Relaxed structures from a DFT study of P on O's site in MgO (Fm-3m)

They can include metastable forms and reference structures, such as a clean host or a free molecule. Learned potentials proposed many of the starting structures, and made any amorphous part.

A periodic cell (80 Mg, 79 O and 1 P atoms, net moment 1 μB), relaxed in HSE06:
160
Lattice="4.2038 8.4076 -8.4076 8.4076 8.4076 4.2038 8.4076 -8.4076 4.2038" pbc="T T T"
Mg 4.203 6.303 -6.307
Mg 8.407 6.304 -6.301
Mg 8.408 10.511 -6.304
O 6.305 6.227 -6.228
O 8.484 8.407 -6.226
Mg 6.345 8.367 -6.1
O 8.406 2.102 -4.205
Mg 10.491 2.12 -4.209
O 12.582 2.131 -4.214
Mg 4.204 4.204 -4.204
O 6.307 4.181 -4.181
Mg 8.409 4.203 -4.2
O 10.503 4.21 -4.204
Mg 12.593 4.224 -4.207
O 4.199 6.305 -4.196
Mg 6.305 6.267 -4.17
O 8.412 6.3 -4.188
Mg 10.509 6.303 -4.199
O 12.611 6.311 -4.202
Mg 8.44 8.406 -4.169
O 10.531 8.406 -4.179
Mg 12.618 8.407 -4.194
O 8.403 10.51 -4.192
Mg 10.504 10.507 -4.201
O 12.61 10.501 -4.201
O 10.486 12.591 -4.204
Mg 12.575 12.576 -4.203
O 12.533 14.635 -4.205
O 6.306 8.402 -4.148
O 2.102 2.18 -2.18
O 8.407 0 -2.102
Mg 10.49 -0.002 -2.088
O 12.58 -0.008 -2.074
Mg 4.204 2.105 -2.101
O 6.319 2.1 -2.099
Mg 8.412 2.103 -2.103
O 10.508 2.097 -2.108
Mg 12.629 2.085 -2.12
O 14.72 2.135 -2.07
O 4.208 4.218 -2.105
Mg 6.31 4.198 -2.097
O 8.414 4.2 -2.101
Mg 10.515 4.196 -2.105
O 12.615 4.207 -2.105
Mg 14.713 4.225 -2.081
O 16.814 4.214 -2.098
O 6.306 6.3 -2.096
Mg 8.412 6.298 -2.101
O 10.514 6.3 -2.104
Mg 12.613 6.306 -2.102
O 14.713 6.312 -2.098
Mg 16.81 6.306 -2.103
O 8.407 8.407 -2.102
Mg 10.518 8.408 -2.106
O 12.621 8.407 -2.101
Mg 14.717 8.407 -2.102
Mg 8.403 10.517 -2.103
O 10.509 10.515 -2.107
Mg 12.612 10.507 -2.101
O 14.715 10.5 -2.096
Mg 10.505 12.617 -2.107
O 12.607 12.597 -2.098
Mg 14.713 12.576 -2.064
O 16.818 12.6 -2.098
O 10.509 8.413 -0.055
Mg 6.324 -2.121 0.006
O 8.409 -2.102 0.001
Mg 10.507 -2.098 -0.009
P 2.102 0 0
Mg 4.411 0.043 0.044
O 6.363 0.005 0.01
Mg 8.417 0.001 0.005
O 10.499 0.001 0.005
Mg 12.588 -0.002 0.017
Mg 6.342 2.138 0.004
O 8.419 2.106 0
Mg 10.514 2.1 -0.008
O 12.612 2.099 0.003
Mg 14.71 2.123 0.02
O 4.282 2.18 0.002
Mg 2.144 2.309 -0.04
Mg 4.24 4.238 0
O 6.329 4.224 0.001
Mg 8.417 4.209 -0.002
O 10.514 4.193 -0.011
Mg 12.611 4.204 0
O 14.708 4.214 0.011
Mg 16.806 4.199 0.002
Mg 6.311 6.308 -0.003
O 8.412 6.305 -0.012
Mg 10.512 6.285 -0.02
O 12.611 6.308 -0.002
Mg 14.708 6.307 0.008
O 16.804 6.301 0.001
Mg 18.881 6.269 -0.004
Mg 8.375 8.409 -0.034
Mg 12.634 8.409 -0.016
O 14.723 8.407 -0.005
Mg 16.805 8.406 -0.005
O 18.86 8.402 -0.01
Mg 20.812 8.365 -0.044
Mg 10.51 10.547 -0.034
O 12.616 10.51 -0.008
Mg 14.715 10.505 0.009
Mg 10.47 8.448 1.896
O 8.331 8.408 2.023
Mg 6.306 -4.204 2.102
O 8.405 -4.193 2.098
Mg 10.51 -4.169 2.064
O 6.316 -2.105 2.108
Mg 8.409 -2.1 2.103
O 10.507 -2.092 2.097
Mg 12.61 -2.099 2.101
Mg 6.339 0 2.143
O 8.415 0 2.111
Mg 10.505 0.001 2.102
O 12.601 0 2.101
Mg 14.705 -0.001 2.106
O 6.32 2.105 2.109
Mg 8.413 2.101 2.103
O 10.51 2.096 2.099
Mg 12.609 2.102 2.102
O 14.708 2.107 2.104
Mg 6.306 4.204 2.102
O 8.409 4.193 2.099
Mg 10.509 4.183 2.082
O 12.608 4.2 2.105
Mg 14.707 4.211 2.106
O 16.809 4.207 2.101
O 6.291 6.302 2.095
Mg 8.407 6.304 2.1
O 10.503 6.273 2.07
Mg 12.594 6.322 2.12
O 14.714 6.31 2.109
Mg 16.811 6.304 2.104
O 18.904 6.307 2.099
O 12.643 8.416 2.074
Mg 14.733 8.409 2.088
O 10.514 -4.146 4.198
Mg 10.509 -2.089 4.203
O 12.613 -2.093 4.201
O 10.509 0 4.204
Mg 12.605 0.001 4.194
O 14.692 0.001 4.179
Mg 10.509 2.089 4.205
O 12.611 2.097 4.202
Mg 14.713 2.104 4.2
O 16.811 2.108 4.188
O 10.505 4.145 4.209
Mg 12.63 4.184 4.207
O 14.719 4.197 4.204
Mg 16.814 4.205 4.2
O 18.915 4.226 4.181
Mg 10.468 6.098 4.244
O 12.64 6.276 4.214
O 12.604 -0.001 6.296
Mg 14.679 -0.001 6.265
Mg 12.61 2.1 6.305
O 14.703 2.104 6.3
Mg 16.815 2.103 6.301

The perfect supercell (80 Mg and 80 O atoms), relaxed in HSE06:
160
Lattice="4.2038 8.4076 -8.4076 8.4076 8.4076 4.2038 8.4076 -8.4076 4.2038" pbc="T T T"
Mg 4.204 6.306 -6.306
O 6.306 6.306 -6.306
Mg 6.306 8.408 -6.306
O 8.408 2.102 -4.204
Mg 10.509 2.102 -4.204
O 2.102 4.204 -4.204
Mg 4.204 4.204 -4.204
O 6.306 4.204 -4.204
Mg 8.408 4.204 -4.204
O 10.509 4.204 -4.204
O 4.204 6.306 -4.204
Mg 6.306 6.306 -4.204
O 8.408 6.306 -4.204
Mg 10.509 6.306 -4.204
O 6.306 8.408 -4.204
Mg 8.408 8.408 -4.204
O 10.509 8.408 -4.204
O 8.408 10.509 -4.204
Mg 10.509 10.509 -4.204
O 10.509 12.611 -4.204
Mg 6.306 0 -2.102
O 8.408 0 -2.102
Mg 10.509 0 -2.102
O 12.611 0 -2.102
O 2.102 2.102 -2.102
Mg 4.204 2.102 -2.102
O 6.306 2.102 -2.102
Mg 8.408 2.102 -2.102
O 10.509 2.102 -2.102
Mg 12.611 2.102 -2.102
O 14.713 2.102 -2.102
O 4.204 4.204 -2.102
Mg 6.306 4.204 -2.102
O 8.408 4.204 -2.102
Mg 10.509 4.204 -2.102
O 12.611 4.204 -2.102
Mg 14.713 4.204 -2.102
O 6.306 6.306 -2.102
Mg 8.408 6.306 -2.102
O 10.509 6.306 -2.102
Mg 12.611 6.306 -2.102
O 14.713 6.306 -2.102
Mg 6.306 8.408 -2.102
O 8.408 8.408 -2.102
Mg 10.509 8.408 -2.102
O 12.611 8.408 -2.102
Mg 14.713 8.408 -2.102
Mg 8.408 10.509 -2.102
O 10.509 10.509 -2.102
Mg 12.611 10.509 -2.102
O 14.713 10.509 -2.102
Mg 10.509 12.611 -2.102
O 12.611 12.611 -2.102
Mg 14.713 12.611 -2.102
Mg 6.306 -2.102 0
O 8.408 -2.102 0
Mg 10.509 -2.102 0
Mg 0 0 0
O 2.102 0 0
Mg 4.204 0 0
O 6.306 0 0
Mg 8.408 0 0
O 10.509 0 0
Mg 12.611 0 0
Mg 2.102 2.102 0
O 4.204 2.102 0
Mg 6.306 2.102 0
O 8.408 2.102 0
Mg 10.509 2.102 0
O 12.611 2.102 0
Mg 14.713 2.102 0
Mg 4.204 4.204 0
O 6.306 4.204 0
Mg 8.408 4.204 0
O 10.509 4.204 0
Mg 12.611 4.204 0
O 14.713 4.204 0
Mg 16.815 4.204 0
Mg 6.306 6.306 0
O 8.408 6.306 0
Mg 10.509 6.306 0
O 12.611 6.306 0
Mg 14.713 6.306 0
O 16.815 6.306 0
Mg 18.917 6.306 0
Mg 8.408 8.408 0
O 10.509 8.408 0
Mg 12.611 8.408 0
O 14.713 8.408 0
Mg 16.815 8.408 0
O 18.917 8.408 0
Mg 10.509 10.509 0
O 12.611 10.509 0
Mg 14.713 10.509 0
O 4.204 -4.204 2.102
Mg 6.306 -4.204 2.102
O 8.408 -4.204 2.102
Mg 10.509 -4.204 2.102
Mg 4.204 -2.102 2.102
O 6.306 -2.102 2.102
Mg 8.408 -2.102 2.102
O 10.509 -2.102 2.102
Mg 12.611 -2.102 2.102
O 4.204 0 2.102
Mg 6.306 0 2.102
O 8.408 0 2.102
Mg 10.509 0 2.102
O 12.611 0 2.102
Mg 4.204 2.102 2.102
O 6.306 2.102 2.102
Mg 8.408 2.102 2.102
O 10.509 2.102 2.102
Mg 12.611 2.102 2.102
O 14.713 2.102 2.102
O 4.204 4.204 2.102
Mg 6.306 4.204 2.102
O 8.408 4.204 2.102
Mg 10.509 4.204 2.102
O 12.611 4.204 2.102
Mg 14.713 4.204 2.102
O 16.815 4.204 2.102
O 6.306 6.306 2.102
Mg 8.408 6.306 2.102
O 10.509 6.306 2.102
Mg 12.611 6.306 2.102
O 14.713 6.306 2.102
Mg 16.815 6.306 2.102
O 18.917 6.306 2.102
O 8.408 8.408 2.102
Mg 10.509 8.408 2.102
O 12.611 8.408 2.102
O 8.408 -6.306 4.204
Mg 8.408 -4.204 4.204
O 10.509 -4.204 4.204
O 8.408 -2.102 4.204
Mg 10.509 -2.102 4.204
O 12.611 -2.102 4.204
Mg 8.408 0 4.204
O 10.509 0 4.204
Mg 12.611 0 4.204
O 14.713 0 4.204
O 8.408 2.102 4.204
Mg 10.509 2.102 4.204
O 12.611 2.102 4.204
Mg 14.713 2.102 4.204
O 16.815 2.102 4.204
Mg 8.408 4.204 4.204
O 10.509 4.204 4.204
Mg 12.611 4.204 4.204
O 14.713 4.204 4.204
Mg 16.815 4.204 4.204
O 8.408 6.306 4.204
Mg 10.509 6.306 4.204
O 12.611 6.306 4.204
Mg 12.611 -2.102 6.306
O 12.611 0 6.306
Mg 14.713 0 6.306
Mg 12.611 2.102 6.306
O 14.713 2.102 6.306
Mg 16.815 2.102 6.306

A periodic cell (80 Mg, 79 O and 1 P atoms, charge +1, net moment 2 μB), relaxed in HSE06:
160
Lattice="4.2038 8.4076 -8.4076 8.4076 8.4076 4.2038 8.4076 -8.4076 4.2038" pbc="T T T"
Mg 4.239 8.41 -8.368
Mg 4.202 6.298 -6.311
O 6.306 6.295 -6.318
Mg 6.313 8.405 -6.318
O 6.305 8.403 -4.272
O 8.411 2.098 -4.203
Mg 10.51 2.143 -4.161
O 12.611 2.105 -4.189
O 2.118 4.217 -4.205
Mg 4.209 4.203 -4.214
O 6.31 4.185 -4.225
Mg 8.408 4.204 -4.204
O 10.505 4.222 -4.182
Mg 12.606 4.204 -4.194
O 4.205 6.302 -4.219
Mg 6.305 6.265 -4.247
O 8.404 6.309 -4.205
Mg 10.505 6.311 -4.192
O 12.599 6.302 -4.199
Mg 8.428 8.407 -4.23
O 10.507 8.408 -4.198
Mg 12.593 8.406 -4.208
O 8.403 10.504 -4.199
Mg 10.506 10.509 -4.198
O 12.602 10.513 -4.206
O 10.505 12.609 -4.203
O 12.606 14.714 -4.204
Mg 6.263 8.363 -2.347
O 6.294 6.252 -2.154
Mg 6.305 -0.001 -2.101
O 8.401 0.001 -2.1
Mg 10.502 0.002 -2.09
O 12.612 0 -2.102
O 2.114 2.104 -2.097
Mg 4.21 2.097 -2.103
O 6.308 2.09 -2.111
Mg 8.407 2.099 -2.097
O 10.509 2.112 -2.089
Mg 12.613 2.11 -2.097
O 14.716 2.107 -2.104
O 4.203 4.191 -2.107
Mg 6.304 4.161 -2.142
O 8.404 4.201 -2.095
Mg 10.507 4.214 -2.091
O 12.611 4.208 -2.094
Mg 14.713 4.206 -2.101
Mg 8.397 6.308 -2.097
O 10.505 6.315 -2.087
Mg 12.61 6.304 -2.097
O 14.712 6.309 -2.106
O 8.398 8.408 -2.089
Mg 10.536 8.409 -2.114
O 12.611 8.407 -2.102
Mg 14.687 8.406 -2.089
Mg 8.405 10.508 -2.092
O 10.511 10.506 -2.098
Mg 12.612 10.511 -2.106
O 14.718 10.5 -2.117
Mg 10.51 12.608 -2.103
O 12.612 12.607 -2.11
Mg 14.715 12.601 -2.113
Mg 6.308 -2.08 0
O 8.412 -2.092 -0.002
Mg 10.511 -2.101 -0.007
O 2.116 -0.001 0.015
Mg 4.211 -0.001 0.007
O 6.306 0 0
Mg 8.4 0.001 -0.007
O 10.496 0.001 -0.015
Mg 12.577 -0.003 -0.039
Mg 2.1 2.101 0.007
O 4.2 2.092 0.002
Mg 6.304 2.08 0
O 8.41 2.095 0.002
Mg 10.511 2.104 0.002
O 12.617 2.101 0
Mg 14.716 2.122 -0.027
O 6.3 4.131 -0.004
Mg 4.165 4.162 -0.003
Mg 8.425 4.173 0.002
O 10.511 4.205 0.007
Mg 12.615 4.202 0.003
O 14.718 4.205 -0.001
Mg 16.815 4.204 0
Mg 6.262 6.056 -0.044
O 8.397 6.314 0.003
Mg 10.539 6.288 0.006
O 12.621 6.302 0.002
Mg 14.717 6.306 -0.006
O 16.82 6.311 -0.004
Mg 18.915 6.285 0.027
O 10.58 8.413 0.009
Mg 12.63 8.409 0.004
O 14.716 8.407 -0.006
Mg 16.795 8.408 0.026
Mg 8.655 8.451 0.047
Mg 10.551 10.548 0.004
O 12.624 10.513 -0.005
Mg 14.718 10.504 -0.012
O 18.919 8.413 0.069
O 12.561 -0.012 2.049
Mg 6.308 -4.161 2.142
O 8.409 -4.191 2.107
Mg 10.51 -4.204 2.102
Mg 4.205 -2.099 2.097
O 6.304 -2.091 2.111
Mg 8.401 -2.098 2.103
O 10.498 -2.104 2.097
Mg 12.595 -2.121 2.082
O 4.211 -0.001 2.1
Mg 6.307 0 2.101
O 8.396 0 2.096
Mg 10.468 -0.003 2.06
Mg 4.204 2.098 2.102
O 6.303 2.094 2.109
Mg 8.401 2.099 2.102
O 10.506 2.1 2.104
Mg 12.615 2.095 2.104
O 14.714 2.094 2.111
O 4.207 4.2 2.101
Mg 6.303 4.173 2.122
O 8.401 4.205 2.097
Mg 10.51 4.204 2.102
O 12.619 4.202 2.107
Mg 14.716 4.235 2.082
O 16.812 4.207 2.103
O 6.305 6.313 2.092
Mg 8.404 6.313 2.1
O 10.513 6.307 2.1
Mg 12.618 6.308 2.102
O 14.716 6.313 2.095
Mg 16.815 6.31 2.102
O 18.915 6.3 2.104
Mg 10.551 8.411 2.144
O 12.622 8.407 2.108
O 8.459 8.42 2.155
O 10.494 -4.217 4.205
O 12.561 -2.154 4.191
Mg 10.468 -2.141 4.2
O 10.439 -0.006 4.194
Mg 12.363 -0.044 4.156
P 14.712 0 4.205
Mg 10.48 2.12 4.198
O 12.622 2.093 4.201
O 16.866 2.153 4.217
Mg 14.757 2.351 4.247
Mg 8.404 4.206 4.201
O 10.508 4.202 4.197
Mg 12.594 4.234 4.202
Mg 16.854 4.246 4.207
O 14.719 4.276 4.207
Mg 10.508 6.303 4.202
O 12.609 6.312 4.201
Mg 12.614 -2.101 6.296
O 12.621 0 6.293
Mg 12.622 2.1 6.3
Mg 16.832 2.121 6.325
O 12.616 4.206 6.299
O 14.725 2.155 6.358
Mg 14.757 0.045 6.553

A periodic cell (80 Mg, 79 O and 1 P atoms, charge +2, net moment 1 μB), relaxed in HSE06:
160
Lattice="4.2038 8.4076 -8.4076 8.4076 8.4076 4.2038 8.4076 -8.4076 4.2038" pbc="T T T"
Mg 6.17 8.408 -6.379
Mg 8.378 6.051 -6.267
Mg 4.191 6.295 -6.311
O 6.319 6.3 -6.319
Mg 8.376 10.764 -6.269
O 6.383 8.408 -4.279
O 8.397 2.08 -4.178
Mg 10.502 2.094 -4.193
O 12.599 2.107 -4.204
Mg 4.211 4.217 -4.212
O 6.316 4.192 -4.199
Mg 8.408 4.154 -4.164
O 10.504 4.184 -4.187
Mg 12.61 4.201 -4.198
O 4.227 6.314 -4.217
Mg 6.321 6.307 -4.211
O 8.422 6.294 -4.206
Mg 10.522 6.267 -4.166
O 8.421 10.52 -4.207
Mg 10.522 10.547 -4.167
O 10.504 12.631 -4.187
Mg 12.61 12.614 -4.198
O 12.599 14.709 -4.204
Mg 8.476 8.407 -4.064
O 10.598 8.407 -4.091
Mg 12.711 8.408 -4.1
Mg 10.521 0 -2.106
O 12.594 0 -2.118
O 2.099 2.1 -2.121
Mg 4.194 2.15 -2.15
Mg 8.39 2.085 -2.072
O 10.496 2.088 -2.084
Mg 12.598 2.113 -2.107
O 14.726 2.109 -2.115
O 4.213 4.215 -2.117
Mg 6.305 4.207 -2.097
O 8.394 4.179 -2.082
Mg 10.506 4.187 -2.089
O 12.611 4.199 -2.101
Mg 14.688 4.243 -2.105
O 16.813 4.282 -2.095
O 6.319 6.309 -2.113
Mg 8.408 6.284 -2.081
O 10.508 6.288 -2.09
Mg 12.613 6.296 -2.095
O 14.715 6.313 -2.104
Mg 6.314 8.408 -2.099
O 8.415 8.407 -2.082
Mg 10.533 8.408 -2.064
O 12.636 8.408 -2.075
Mg 14.739 8.408 -2.095
Mg 8.408 10.531 -2.082
O 10.507 10.527 -2.091
Mg 12.613 10.52 -2.095
O 14.715 10.502 -2.104
O 16.814 12.533 -2.094
Mg 10.506 12.628 -2.09
O 12.611 12.617 -2.101
Mg 14.689 12.573 -2.105
O 8.354 0 -2.034
O 6.283 2.044 -2.049
Mg 3.915 0.003 -0.379
O 1.992 0 -0.094
O 10.503 -4.183 0.001
Mg 10.54 -2.106 0.005
O 8.359 -2.042 0.03
Mg 8.579 0 0.024
O 10.559 0 -0.001
Mg 12.632 0 -0.01
O 8.358 2.042 0.031
Mg 2.07 2.137 -0.017
O 4.162 2.144 -0.032
Mg 10.54 2.106 0.005
O 12.634 2.093 -0.013
Mg 14.729 2.1 -0.007
Mg 4.192 4.249 -0.027
O 6.296 4.208 0.01
Mg 8.4 4.201 0.007
O 10.503 4.183 0.002
Mg 12.618 4.191 -0.008
O 14.724 4.215 0.005
Mg 16.816 4.253 0.039
Mg 6.306 6.312 -0.001
O 8.403 6.297 -0.001
Mg 10.502 6.287 -0.01
O 12.615 6.291 -0.01
Mg 14.713 6.302 -0.019
O 16.805 6.328 0.026
Mg 18.91 6.313 0.011
Mg 8.385 8.408 -0.016
O 10.496 8.408 -0.02
Mg 12.6 8.408 -0.042
O 14.724 8.408 -0.031
Mg 16.827 8.408 -0.008
O 18.902 8.408 0.012
Mg 10.502 10.528 -0.01
O 12.615 10.524 -0.01
Mg 14.713 10.513 -0.019
Mg 6.249 -2.157 0.06
Mg 6.249 2.157 0.06
O 5.769 0 0.542
P 4.54 0 1.767
Mg 14.702 8.408 1.944
Mg 10.405 8.408 2.003
O 12.613 8.408 1.981
Mg 6.329 -4.25 2.122
O 8.417 -4.211 2.102
Mg 10.515 -4.202 2.095
O 6.337 -2.144 2.149
Mg 8.458 -2.147 2.118
O 10.531 -2.104 2.095
Mg 12.631 -2.097 2.09
O 8.534 0 2.109
Mg 10.574 0 2.12
O 12.643 0 2.081
O 6.334 2.142 2.149
Mg 8.457 2.146 2.118
O 10.531 2.105 2.096
Mg 12.631 2.097 2.091
O 14.726 2.098 2.091
Mg 6.328 4.25 2.122
O 8.416 4.21 2.102
Mg 10.515 4.202 2.095
O 12.62 4.193 2.087
Mg 14.712 4.201 2.107
O 16.802 4.229 2.121
O 6.306 6.315 2.108
Mg 8.398 6.304 2.095
O 10.507 6.308 2.084
Mg 12.602 6.259 2.055
Mg 16.798 6.322 2.132
O 18.904 6.32 2.12
O 8.372 8.408 2.072
O 14.691 6.363 2.155
Mg 6.687 -0.003 2.395
O 10.506 -4.191 4.201
O 8.423 -2.098 4.21
Mg 10.527 -2.101 4.204
O 12.619 -2.092 4.193
O 10.544 0 4.214
Mg 12.63 0 4.201
O 14.712 0 4.194
O 8.423 2.098 4.21
Mg 10.527 2.101 4.204
O 12.619 2.092 4.193
Mg 14.714 2.095 4.203
O 16.81 2.111 4.202
O 10.506 4.191 4.201
Mg 12.599 4.159 4.177
O 14.703 4.2 4.214
Mg 16.808 4.207 4.211
Mg 10.479 6.272 4.188
O 12.571 6.266 4.175
Mg 12.616 -2.077 6.305
O 12.622 0 6.307
Mg 14.708 0 6.295
Mg 12.616 2.077 6.305
O 14.713 2.092 6.311
Mg 16.806 2.104 6.298
Mg 16.77 0 8.37

A periodic cell (80 Mg, 79 O and 1 P atoms, charge +3), relaxed in HSE06:
160
Lattice="4.2038 8.4076 -8.4076 8.4076 8.4076 4.2038 8.4076 -8.4076 4.2038" pbc="T T T"
Mg 4.23 6.318 -6.304
O 6.323 6.306 -6.31
Mg 8.406 6.318 -6.286
Mg 6.314 8.407 -6.318
O 8.395 4.193 -6.25
O 8.413 2.104 -4.187
Mg 10.513 2.095 -4.187
O 2.117 4.208 -4.203
Mg 4.208 4.208 -4.192
O 6.307 4.211 -4.192
Mg 8.4 4.207 -4.176
O 10.504 4.205 -4.198
O 4.224 6.31 -4.203
Mg 6.314 6.303 -4.196
O 8.408 6.317 -4.195
Mg 10.497 6.309 -4.208
O 6.304 8.449 -4.167
Mg 8.402 8.413 -4.195
O 10.498 8.401 -4.208
O 8.389 10.52 -4.188
Mg 10.54 10.482 -4.205
O 10.555 12.607 -4.227
Mg 12.608 12.609 -4.197
O 12.611 4.21 -2.157
Mg 14.733 4.21 -2.204
Mg 12.589 6.317 -2.169
O 14.701 6.336 -2.168
Mg 10.566 0.049 -2.091
O 12.637 0.021 -2.093
Mg 6.325 0.1 -2.108
O 8.452 0.064 -2.089
O 2.088 2.108 -2.115
Mg 4.2 2.128 -2.106
O 6.316 2.128 -2.102
Mg 8.427 2.13 -2.094
O 10.544 2.122 -2.087
Mg 12.627 2.103 -2.144
O 14.717 2.094 -2.136
O 4.204 4.206 -2.106
Mg 6.312 4.207 -2.101
O 8.432 4.211 -2.09
Mg 10.513 4.21 -2.12
O 6.317 6.291 -2.096
Mg 8.418 6.302 -2.095
O 10.515 6.308 -2.093
Mg 6.299 8.312 -2.083
O 8.375 8.442 -2.09
Mg 10.51 8.404 -2.101
O 12.607 8.398 -2.102
Mg 14.7 8.447 -2.147
O 16.81 8.367 -2.063
Mg 8.479 10.527 -2.09
O 10.526 10.5 -2.102
Mg 12.607 10.51 -2.098
O 14.701 10.521 -2.099
Mg 10.57 12.617 -2.102
O 12.621 12.619 -2.103
Mg 16.792 10.467 -2.043
Mg 14.672 12.614 -2.046
Mg 16.997 4.117 -0.193
Mg 12.653 4.206 -0.173
O 14.738 4.212 -0.214
Mg 14.64 6.508 -0.205
Mg 14.715 2.122 -0.087
O 8.387 -2.114 -0.019
Mg 10.553 -2.102 0.019
Mg 6.3 -2.012 -0.025
Mg 0.015 -0.003 -0.004
O 2.116 -0.011 -0.016
Mg 4.201 0.037 -0.003
O 6.302 0.033 0.006
Mg 8.412 0.049 0.02
O 10.524 0.011 0.014
Mg 12.627 -0.016 -0.003
Mg 2.102 2.1 -0.025
O 4.203 2.109 -0.014
Mg 6.308 2.121 -0.004
O 8.424 2.123 0.011
Mg 10.517 2.115 0
Mg 4.215 4.201 -0.031
O 6.321 4.206 -0.011
Mg 8.408 4.208 -0.014
Mg 6.311 6.282 0.006
O 8.427 6.297 0.011
Mg 10.527 6.3 0.006
O 12.643 6.271 0.034
Mg 18.953 6.299 0.011
Mg 8.425 8.386 0.004
O 10.514 8.402 0.004
Mg 16.818 8.433 0.017
O 18.913 8.387 0.018
Mg 12.591 8.468 -0.014
O 14.706 8.468 -0.032
Mg 10.52 10.512 0.005
O 12.607 10.526 -0.003
Mg 14.708 10.535 0.004
O 12.641 2.15 0.077
O 10.586 4.204 0.05
O 16.724 6.216 0.094
Mg 15.395 4.916 1.394
O 4.237 4.197 2.041
O 8.356 -4.214 2.052
Mg 10.508 -4.208 2.091
O 6.285 -2.138 2.053
Mg 8.384 -2.117 2.083
O 10.492 -2.117 2.087
Mg 12.611 -2.131 2.104
Mg 10.461 -0.056 2.101
O 12.604 -0.061 2.115
O 4.201 -0.006 2.093
Mg 6.297 0.004 2.099
O 8.392 -0.007 2.092
Mg 4.209 2.082 2.055
O 6.299 2.102 2.106
Mg 8.384 2.091 2.104
O 10.492 2.114 2.118
Mg 6.343 4.199 2.056
O 8.395 4.206 2.094
Mg 10.375 4.195 2.107
O 16.968 4.203 2.101
O 6.295 6.292 2.125
Mg 8.405 6.311 2.102
O 10.578 6.256 2.102
O 18.973 6.34 2.111
Mg 12.647 6.479 2.098
O 14.733 6.521 2.094
O 8.412 8.395 2.1
Mg 10.504 8.428 2.098
O 12.604 8.461 2.094
Mg 6.284 -4.222 2.186
Mg 12.44 1.873 2.156
Mg 17.003 6.503 2.187
O 14.554 2.172 2.268
P 13.979 3.713 2.588
O 14.55 4.035 4.13
O 8.407 -6.312 4.189
Mg 8.4 -4.206 4.176
O 10.499 -4.204 4.167
O 8.385 -2.107 4.171
Mg 10.495 -2.107 4.17
O 12.608 -2.117 4.2
Mg 12.589 -0.063 4.243
Mg 8.392 -0.012 4.192
O 10.492 -0.009 4.185
O 14.709 -0.047 4.22
O 8.405 2.093 4.202
Mg 10.467 2.071 4.229
O 16.78 2.104 4.195
O 10.494 4.188 4.186
Mg 16.883 4.193 4.18
O 12.633 6.233 4.153
O 8.428 6.306 4.197
Mg 10.512 6.313 4.195
O 12.571 2.016 4.285
Mg 14.712 1.926 4.373
Mg 12.439 4.152 4.428
Mg 12.61 -2.117 6.279
O 14.703 2.082 6.344
Mg 16.822 2.095 6.314
Mg 14.714 -0.049 6.354
